Relaxed structures: amorphous Si53Mg47 oxynitride with 43% N

A learned potential made each cell by melting and quenching, and DFT then relaxed it at 0 K.

A cell of the glass, with its volume free (Mg21N24O31Si23), relaxed in r2SCAN+rVV10:
99
Lattice="10.4372 0 0 0 10.4372 0 0 0 10.4372" pbc="T T T"
Si 4.701 1.942 0.137
Mg 0.696 8.622 0.058
Mg 3.915 9.293 0.12
O 1.825 2.323 0.152
O 6.251 1.579 0.335
O 7.398 4.272 0.334
Si 3.032 6.572 0.331
Si 8.581 7.986 0.338
O 9.184 9.514 0.331
O 9.798 6.887 0.364
O 5.983 9.232 0.542
Mg 5.655 4.978 0.59
Si 2.134 0.927 0.875
Si 8.804 3.627 0.898
O 2.129 5.304 0.86
O 4.536 3.387 0.97
N 3.827 0.839 1.201
O 8.555 2.043 1.45
N 3.83 7.49 1.471
O 7.772 7.827 1.75
Mg 0.245 5.946 2.027
O 1.428 8.368 2.036
Mg 6.618 2.367 2.086
O 9.267 4.527 2.136
Mg 5.787 7.87 2.139
O 1.18 0.724 2.173
Mg 2.987 4.032 2.265
O 5.862 5.744 2.397
Mg 9.628 0.945 2.703
Si 2.947 8.221 2.752
Si 4.264 0.655 2.906
O 1.272 4.544 3.164
Si 8.384 8.195 3.239
N 4.107 9.458 3.208
O 9.214 9.588 3.293
O 5.751 1.126 3.416
O 9.538 7.022 3.44
N 3.141 1.864 3.678
O 6.742 3.555 3.655
Si 1.599 1.087 3.783
Si 5.711 4.867 3.751
Mg 8.426 5.115 3.781
Mg 0.457 8.521 3.79
N 4.12 4.437 4.096
N 6.99 8.069 4.141
N 0.261 2.058 4.176
N 2.487 7.609 4.299
Si 0.558 3.741 4.405
N 1.476 10.172 4.715
Si 3.463 3.077 4.949
Mg 5.474 9.204 4.863
O 6.553 5.605 4.962
Mg 6.206 2.153 5.124
N 9.659 4.398 5.146
Mg 2.88 5.845 5.164
Si 2.45 8.965 5.41
N 1.974 3.775 5.537
Si 7.097 7.072 5.57
Mg 0.274 1.212 6.114
N 4.395 2.428 6.224
N 3.894 9.317 6.223
N 8.591 6.738 6.305
O 1.201 8.352 6.421
O 6.732 0.888 6.541
Si 9.49 5.342 6.526
N 6.191 7.93 6.671
N 9.258 10.119 6.792
Si 1.416 4.033 7.151
N 3.625 6.614 7.179
Si 4.606 8.069 7.222
N 0.575 5.474 7.34
Si 0.277 9.412 7.354
O 1.337 0.157 7.511
Mg 4.781 0.327 7.459
Si 7.975 0.486 7.508
N 0.49 2.684 7.688
O 8.638 4.367 7.722
Mg 8.342 8.151 7.694
Si 4.257 3.03 7.814
Mg 1.514 7.102 7.93
O 5.285 4.325 8.095
N 2.835 4.096 8.187
Si 4.026 5.404 8.256
O 8.473 1.75 8.521
Si 9.471 3.109 8.461
O 10.348 8.373 8.534
N 4.78 8.865 8.734
O 7.285 9.993 8.725
Mg 1.912 1.386 8.779
N 4.197 1.745 8.924
Mg 8.492 5.543 9.484
N 7.506 7.487 9.516
Si 6.299 8.747 9.462
O 2.144 7.425 9.744
O 4.272 5.876 9.842
N 9.803 3.768 9.991
Mg 1.373 4.069 9.957
O 1.935 10.203 10.208
Mg 7.903 0.621 10.407

A cell of the glass, with its volume free (Mg21N24O31Si23), relaxed in r2SCAN+rVV10:
99
Lattice="10.543 0 0 0 10.543 0 0 0 10.543" pbc="T T T"
O 9.778 6.066 0.011
N 1.883 1.061 0.053
Mg 1.713 3.254 0.372
Si 9.004 7.494 0.407
N 5.671 5.273 0.774
O 3.481 3.839 0.867
Mg 4.993 10.185 1.001
O 10.365 3.04 1.112
O 10.111 8.471 1.079
Si 3.94 5.375 1.159
Mg 5.175 2.942 1.498
Mg 9.817 4.956 1.509
N 7.792 7.144 1.525
N 2.218 8.273 1.545
Si 1.973 0.893 1.751
Si 6.95 5.644 1.897
O 8.045 4.489 2.025
O 5.515 8.527 1.989
Si 0.768 8.797 2.105
O 0.657 10.466 2.157
O 3.343 0.116 2.335
N 0.958 4.821 2.612
Si 0.474 3.185 2.699
N 3.618 5.931 2.687
N 1.824 2.189 2.807
Mg 3.809 7.92 2.816
Si 6.828 7.959 2.758
O 5.535 0.396 3.158
O 5.884 3.458 3.184
O 7.979 0.977 3.253
Mg 7.76 2.948 3.272
O 6.378 6.357 3.311
Mg 9.873 0.639 3.541
Si 2.224 5.411 3.558
O 0.272 8.554 3.615
N 9.777 2.834 3.765
Si 4.08 0.033 3.871
N 7.466 8.962 3.923
Si 6.918 0.022 4.009
Mg 5.067 4.811 4.274
N 4.064 9.009 4.505
Mg 2.407 2.638 4.838
N 1.616 6.544 4.808
N 3.088 4.539 4.853
O 3.648 1.124 4.988
Si 0.493 7.77 5.01
Si 9.927 2.569 5.433
O 9.619 7.155 5.447
O 6.579 0.441 5.572
N 10.168 0.881 5.576
Mg 8.073 8.338 5.811
Si 2.665 5.778 5.951
Si 4.499 8.319 5.968
O 8.418 2.953 6.088
N 0.524 3.604 6.096
Mg 9.53 5.319 6.059
O 0.909 8.937 6.136
O 5.733 4.872 6.25
O 6.097 7.707 6.161
N 3.603 7.028 6.605
Mg 4.726 0.833 6.661
Mg 8.122 0.975 6.668
Si 0.035 10.302 6.787
O 7.854 5.982 6.955
Si 6.231 6.24 6.97
O 4.395 9.443 7.204
Mg 7.091 3.639 7.335
N 9.008 9.728 7.256
O 2.199 5.099 7.464
Mg 2.412 9.061 7.567
Si 0.846 4.088 7.675
O 5.944 2.013 7.89
N 1.166 0.201 7.987
O 10.275 5.318 7.974
N 3.437 1.763 8.193
Mg 3.617 6.07 8.466
N 5.696 6.548 8.607
Si 1.91 1.496 8.837
Mg 8.527 5.91 8.795
Mg 5.485 8.678 8.845
O 8.179 1.969 8.859
Si 8.56 9.578 8.923
Si 4.68 2.466 9.005
N 0.963 2.984 8.957
O 4.717 4.139 9.026
Mg 0.288 6.908 9.038
O 7.318 4.476 9.207
N 1.786 8.11 9.233
N 6.914 10.089 9.153
Si 6.793 1.216 9.269
N 8.796 7.928 9.33
Si 5.924 5.165 9.609
Mg 0.781 9.84 9.884
O 9.524 10.507 9.897
Mg 9.808 1.96 9.969
O 4.151 8.924 10.247
N 5.536 1.739 10.372
O 3.329 6.337 10.469
Si 2.827 7.994 10.537

A cell of the glass, with its volume free (Mg21N24O33Si24), relaxed in r2SCAN+rVV10:
102
Lattice="10.5607 0 0 0 10.5607 0 0 0 10.5607" pbc="T T T"
N 5.011 4.998 0.295
O 6.611 0.665 0.478
Si 9.114 4.005 0.629
N 1.715 9.073 0.572
Si 6.89 2.237 0.726
Mg 5.316 9.747 0.927
O 7.802 4.937 0.99
N 8.662 2.374 1.125
N 3.101 3.639 1.214
Si 8.304 8.664 1.273
O 9.111 10.238 1.33
N 0.793 1.499 1.506
N 9.512 7.536 1.532
O 10.279 4.679 1.609
Si 4.662 4.004 1.717
N 5.688 2.658 1.91
N 6.776 8.653 1.915
Si 9.759 1.214 1.978
O 1.371 6.622 2.03
Si 1.801 8.255 2.03
Mg 1.341 3.44 2.059
Si 10.296 6.237 2.266
N 4.256 0.067 2.628
O 3.38 8.048 2.637
Mg 1.624 0.389 3.025
O 4.826 5.083 2.981
Si 5.14 1.483 3.126
Mg 2.926 6.024 3.295
N 0.941 8.956 3.296
Si 6.732 8.174 3.51
N 9.748 1.122 3.719
N 1.981 4.332 3.74
O 6.959 6.553 3.706
Si 4.084 9.254 3.651
O 9.94 6.109 3.874
O 6.483 1.154 4.005
Si 5.954 5.389 4.138
Mg 9.76 8.118 4.14
N 4.259 2.365 4.328
O 8.013 8.81 4.33
Mg 8.081 0.218 4.449
N 5.387 8.552 4.465
Si 2.818 3.242 4.624
O 6.956 4.235 4.623
O 1.748 1.753 4.726
Si 1.629 8.517 4.81
Si 0.037 1.854 5.006
O 2.284 6.988 4.995
N 2.972 9.53 4.97
Mg 8.871 4.676 5.108
Mg 6.098 2.65 5.329
O 10.317 3.405 5.295
O 4.921 5.852 5.357
Mg 3.427 0.802 5.474
Mg 1.193 5.123 5.532
O 0.316 8.518 5.768
Mg 3.952 7.799 6.048
N 2.93 3.894 6.23
Mg 6.525 8.922 6.221
O 7.619 10.458 6.313
O 10.477 0.92 6.368
Si 4.166 4.974 6.652
O 6.993 2.34 6.999
O 4.012 1.284 7.235
O 5.523 4.296 7.206
N 8.757 4.919 7.166
O 4.769 9.195 7.241
Mg 6.932 5.704 7.315
Si 7.421 0.879 7.532
O 7.389 7.765 7.482
N 0.896 5.731 7.581
N 3.768 6.309 7.631
Mg 0.224 8.104 7.608
Mg 2.462 2.57 7.763
Si 10.366 0.728 8.012
Si 4.496 10.52 8.131
Mg 8.374 3.237 8.302
Si 9.892 5.496 8.269
Mg 5.418 2.7 8.369
Si 2.254 6.286 8.394
O 6.081 0.48 8.472
N 8.785 1.183 8.49
O 0.003 9.783 8.633
O 0.988 1.66 8.657
O 2.045 7.921 8.795
N 9.608 7.041 8.97
Si 7.962 7.447 8.99
O 3.642 3.284 9.082
N 6.843 6.208 9.351
N 3.396 10.441 9.411
Mg 4.879 6.701 9.487
O 9.646 4.269 9.623
N 6.823 3.231 9.84
O 2.498 5.572 9.864
Si 2.913 8.906 9.931
Mg 8.262 0.206 10.141
O 8.032 8.757 10.106
Si 3.454 4.313 10.297
Mg 10.527 8.377 10.276
Mg 1.743 0.844 10.371
Si 6.655 4.873 10.356
O 4.303 8.224 10.43
